Relaxed surfaces of HoNi4Au (F-43m)

Miller indices refer to the conventional cell with roughly a = 6.9 Å. A slab's termination, or an adsorbate's site, needn't be the most stable one. Unless it was free, the lattice is the bulk crystal's, which may come from another functional.

A (111) slab (2 Au, 2 Ho and 8 Ni atoms), relaxed in RPBE with the first 6 atoms held:
12
Lattice="4.9727 0 0 -2.4863 4.3065 0 0 0 21.9399" pbc="T T F"
Au 2.486 1.435 6.549
Ni 0 2.871 6.956
Ho 0 0 7.403
Ni 2.486 0.006 8.96
Ni 1.248 2.15 8.96
Ni 3.724 2.15 8.96
Au 0 0 10.413
Ni 2.486 1.435 10.959
Ho 0 2.871 11.502
Ni 1.245 0.719 12.914
Ni 3.728 0.719 12.914
Ni 2.486 2.869 12.914

A (111) slab (2 Au, 2 Ho and 8 Ni atoms), relaxed in RPBE with the first 6 atoms held:
12
Lattice="4.9727 0 0 -2.4863 4.3065 0 0 0 21.9399" pbc="T T F"
Ni 1.246 0.719 6.505
Ni 3.727 0.719 6.505
Ni 2.486 2.868 6.505
Ho 0 2.871 7.945
Ni 2.486 1.435 8.459
Au 0 0 8.96
Ni -1.242 2.154 10.453
Ni 1.242 2.154 10.453
Ni 0 4.305 10.453
Ho 0 0 12.017
Ni 0 2.871 12.466
Au 2.486 1.435 12.862

A (111) slab with C added as an adsorbate (2 Au, 1 C, 2 Ho and 8 Ni atoms), relaxed in RPBE with the first 6 atoms held:
13
Lattice="4.9727 0 0 -2.4863 4.3065 0 0 0 21.9399" pbc="T T F"
Au 2.486 1.435 6.549
Ni 0 2.871 6.956
Ho 0 0 7.403
Ni 2.486 0.006 8.96
Ni 1.248 2.15 8.96
Ni 3.724 2.15 8.96
Au 0 0 10.395
Ni 2.486 1.435 10.983
Ho 0 2.871 11.513
Ni 3.683 0.745 13.05
Ni 2.487 2.817 13.05
Ni 1.29 0.745 13.05
C 0 0 13.979

A (111) slab with C added as an adsorbate (2 Au, 1 C, 2 Ho and 8 Ni atoms), relaxed in RPBE with the first 6 atoms held:
13
Lattice="4.9727 0 0 -2.4863 4.3065 0 0 0 21.9399" pbc="T T F"
Au 2.486 1.435 6.549
Ni 0 2.871 6.956
Ho 0 0 7.403
Ni 2.486 0.006 8.96
Ni 1.248 2.15 8.96
Ni 3.724 2.15 8.96
Au 0 0 10.486
Ni 2.487 1.435 10.955
Ho 0 2.871 11.477
Ni 1.2 0.692 12.998
Ni 3.774 0.692 12.998
Ni 2.487 2.921 12.998
C 2.487 1.435 13.967

A (111) slab with O added as an adsorbate (2 Au, 2 Ho, 8 Ni and 1 O atoms), relaxed in RPBE with the first 6 atoms held:
13
Lattice="4.9727 0 0 -2.4863 4.3065 0 0 0 21.9399" pbc="T T F"
Au 2.486 1.435 6.549
Ni 0 2.871 6.956
Ho 0 0 7.403
Ni 2.486 0.006 8.96
Ni 1.248 2.15 8.96
Ni 3.724 2.15 8.96
Au 0 0 10.358
Ni 2.486 1.435 11.008
Ho 0 2.871 11.493
Ni 1.284 0.741 13.032
Ni 3.689 0.741 13.032
Ni 2.486 2.824 13.032
O 0 0 14.08

A (111) slab with O added as an adsorbate (2 Au, 2 Ho, 8 Ni and 1 O atoms), relaxed in RPBE with the first 6 atoms held:
13
Lattice="4.9727 0 0 -2.4863 4.3065 0 0 0 21.9399" pbc="T T F"
Au 2.486 1.435 6.549
Ni 0 2.871 6.956
Ho 0 0 7.403
Ni 2.486 0.006 8.96
Ni 1.248 2.15 8.96
Ni 3.724 2.15 8.96
Au 0 0 10.502
Ni 2.486 1.436 10.93
Ho 0 2.871 11.475
Ni 1.211 0.699 12.982
Ni 3.761 0.699 12.982
Ni 2.486 2.908 12.982
O 2.486 1.436 14.061

A (111) slab with CH3 added as an adsorbate (2 Au, 1 C, 3 H, 2 Ho and 8 Ni atoms), relaxed in RPBE with the first 6 atoms held:
16
Lattice="4.9727 0 0 -2.4863 4.3065 0 0 0 21.9399" pbc="T T F"
Au 2.486 1.435 6.549
Ni 0 2.871 6.956
Ho 0 0 7.403
Ni 2.486 0.006 8.96
Ni 1.248 2.15 8.96
Ni 3.724 2.15 8.96
Au 0 0 10.381
Ni 2.486 1.435 10.997
Ho 0 2.871 11.503
Ni 1.257 0.726 12.974
Ni 3.716 0.726 12.974
Ni 2.486 2.855 12.974
C 0 0 14.498
H 0.89 0.514 14.939
H 4.083 0.514 14.939
H 2.486 3.279 14.939

A (111) slab with CH3 added as an adsorbate (2 Au, 1 C, 3 H, 2 Ho and 8 Ni atoms), relaxed in RPBE with the first 6 atoms held:
16
Lattice="4.9727 0 0 -2.4863 4.3065 0 0 0 21.9399" pbc="T T F"
Au 2.486 1.435 6.549
Ni 0 2.871 6.956
Ho 0 0 7.403
Ni 2.486 0.006 8.96
Ni 1.248 2.15 8.96
Ni 3.724 2.15 8.96
Au -2.486 4.306 10.504
Ni 2.486 1.435 10.939
Ho 0 2.87 11.467
Ni 1.241 0.716 12.925
Ni 3.732 0.716 12.925
Ni 2.486 2.873 12.925
C 2.486 1.434 14.43
H 1.591 0.917 14.872
H 3.38 0.917 14.873
H 2.485 2.467 14.874

A (111) slab with CH3 added as an adsorbate (2 Au, 1 C, 3 H, 2 Ho and 8 Ni atoms), relaxed in RPBE with the first 6 atoms held:
16
Lattice="4.9727 0 0 -2.4863 4.3065 0 0 0 21.9399" pbc="T T F"
Ni 1.246 0.719 6.505
Ni 3.727 0.719 6.505
Ni 2.486 2.868 6.505
Ho 0 2.871 7.945
Ni 2.486 1.435 8.459
Au 0 0 8.96
Ni -1.23 2.161 10.455
Ni 1.229 2.161 10.455
Ni 0 4.29 10.455
Ho 4.972 0 12.013
Ni -0.001 2.871 12.652
Au 2.485 1.435 12.765
C -0.005 2.871 14.634
H -0.006 1.844 15.032
H -0.894 3.384 15.032
H 0.884 3.383 15.033

A (111) slab with H added as an adsorbate (2 Au, 1 H, 2 Ho and 8 Ni atoms), relaxed in RPBE with the first 6 atoms held:
13
Lattice="4.9727 0 0 -2.4863 4.3065 0 0 0 21.9399" pbc="T T F"
Au 2.486 1.435 6.549
Ni 0 2.871 6.956
Ho 0 0 7.403
Ni 2.486 0.006 8.96
Ni 1.248 2.15 8.96
Ni 3.724 2.15 8.96
Au 0 0 10.382
Ni 2.486 1.435 10.986
Ho 0 2.871 11.516
Ni 1.257 0.726 12.959
Ni 3.715 0.726 12.961
Ni 2.486 2.854 12.961
H 2.485 4.306 13.85

A (111) slab with H added as an adsorbate (2 Au, 1 H, 2 Ho and 8 Ni atoms), relaxed in RPBE with the first 6 atoms held:
13
Lattice="4.9727 0 0 -2.4863 4.3065 0 0 0 21.9399" pbc="T T F"
Au 2.486 1.435 6.549
Ni 0 2.871 6.956
Ho 0 0 7.403
Ni 2.486 0.006 8.96
Ni 1.248 2.15 8.96
Ni 3.724 2.15 8.96
Au 0 0 10.451
Ni 2.486 1.435 10.953
Ho 0 2.871 11.488
Ni 1.228 0.709 12.916
Ni 3.744 0.709 12.916
Ni 2.486 2.888 12.916
H 2.486 1.435 13.795

A (111) slab with N added as an adsorbate (2 Au, 2 Ho, 1 N and 8 Ni atoms), relaxed in RPBE with the first 6 atoms held:
13
Lattice="4.9727 0 0 -2.4863 4.3065 0 0 0 21.9399" pbc="T T F"
Au 2.486 1.435 6.549
Ni 0 2.871 6.956
Ho 0 0 7.403
Ni 2.486 0.006 8.96
Ni 1.248 2.15 8.96
Ni 3.724 2.15 8.96
Au 0 0 10.371
Ni 2.486 1.435 10.992
Ho 0 2.871 11.496
Ni 1.285 0.742 13.046
Ni 3.688 0.742 13.046
Ni 2.486 2.823 13.046
N 0 0 13.962

A (111) slab with N added as an adsorbate (2 Au, 2 Ho, 1 N and 8 Ni atoms), relaxed in RPBE with the first 6 atoms held:
13
Lattice="4.9727 0 0 -2.4863 4.3065 0 0 0 21.9399" pbc="T T F"
Au 2.486 1.435 6.549
Ni 0 2.871 6.956
Ho 0 0 7.403
Ni 2.486 0.006 8.96
Ni 1.248 2.15 8.96
Ni 3.724 2.15 8.96
Au 0 0 10.497
Ni 2.486 1.435 10.937
Ho 0 2.871 11.488
Ni 1.225 0.707 13.017
Ni 3.748 0.707 13.017
Ni 2.486 2.892 13.017
N 2.486 1.435 14.037
